Crystal record: Y4N2SSe2 (C2/m)

This crystal was built from Y4N2STe2 (C2/m; itself a constructed crystal) by replacing Te by Se.

How was it computed?
We optimised the atoms and lattice with plane-wave r2SCAN in VASP, keeping the symmetry. We then ran the hybrid HSE06 (VASP) and GLLB-SC (GPAW) on the result. For comparison we relaxed it with PBEsol (VASP).

Computing times, on virtual CPUs of a shared Intel Xeon server
Method | k-points | One run
r2SCAN (VASP) | 7×7×7 | not given
PBEsol (VASP) | 7×7×7 | not given
GLLB-SC (GPAW) | 7×7×7 | 13 min on 8 CPUs
HSE06 (VASP) | 4×4×4 | not given
One run is the wall time to compute the 9-atom cell from scratch, at fixed geometry with those k-points, plus any analysis of its bands, orbitals and charges, which differs between methods. Semilocal runs correct the energies, forces and stresses of HSE06 (VASP) for a coarse k-mesh, and a single run's time leaves them out.

The formation energy's elemental references include the S8 molecule. Optical values are for the mean permittivity over polarisations, from direct transitions, broadened by 0.1 eV or more, and lack excitons, local fields and phonons. They have a k-mesh of their own (10×10×10), which can leave them a few per cent off. For HSE06 they come from the transitions of r2SCAN, all moved by the difference between the direct gaps, which can jump by a few tenths of an eV where that gap changes its k-point or its bands. The onset of absorption is not the band gap. In tests on known crystals, it was typically 23% too low in PBEsol and 8% too low in r2SCAN, but 9% too high with the hybrid HSE06. In tests on transparent crystals, the index at 589 nm was typically 11% too high in PBEsol and 6% too high in r2SCAN, and 3 or 4% off with the hybrid HSE06. In tests on known crystals, the index and extinction at 193 nm were typically 0.1 off, and at times 0.6. A method whose gap is too narrow can find absorption in a crystal that is really transparent at that wavelength. The HSE06 k-mesh is coarse, which can put its gap about 0.05 eV off.

Where are the atoms?
data_Y4N2SSe2
_symmetry_space_group_name_H-M 'C2/m'
_symmetry_Int_Tables_number 12
_cell_length_a 13.256
_cell_length_b 3.904
_cell_length_c 10.072
_cell_angle_alpha 90
_cell_angle_beta 129.73
_cell_angle_gamma 90
loop_
_atom_site_label
_atom_site_fract_x
_atom_site_fract_y
_atom_site_fract_z
N1 0.3533 0 0.6402
S1 0 0 0
Y1 0.2407 0 0.3558
Y2 0.4414 0 0.1438
Se1 0.1657 0 0.7733

What does the calculation predict?
Property | r2SCAN | HSE06 | PBEsol | GLLB-SC
Band gap (eV) | 1.79 | 2.40 | 1.29 | 3.04
Formation energy (eV/atom) | −2.207 | n/a | −1.966 | n/a
Volume per atom (Å³) | 22.27 | n/a | 21.56 | n/a
Onset of strong absorption (10 per μm), in eV | 3.12 | 3.67 | 2.63 | n/a
Reflectance at 589 nm (%) | 21.9 | 19.4 | 28.0 | n/a
Refractive index at 589 nm | 2.76 | 2.57 | 3.23 | n/a
Extinction coefficient at 193 nm | 1.61 | 1.61 | 1.78 | n/a
Harmonic-mean electron mass (m_e) | n/a | n/a | 0.683 | 1.054
Harmonic-mean hole mass (m_e) | 0.84 | 0.81 | 0.85 | 0.98

In r2SCAN the gap is nearly direct; the conduction edge is mainly Y d.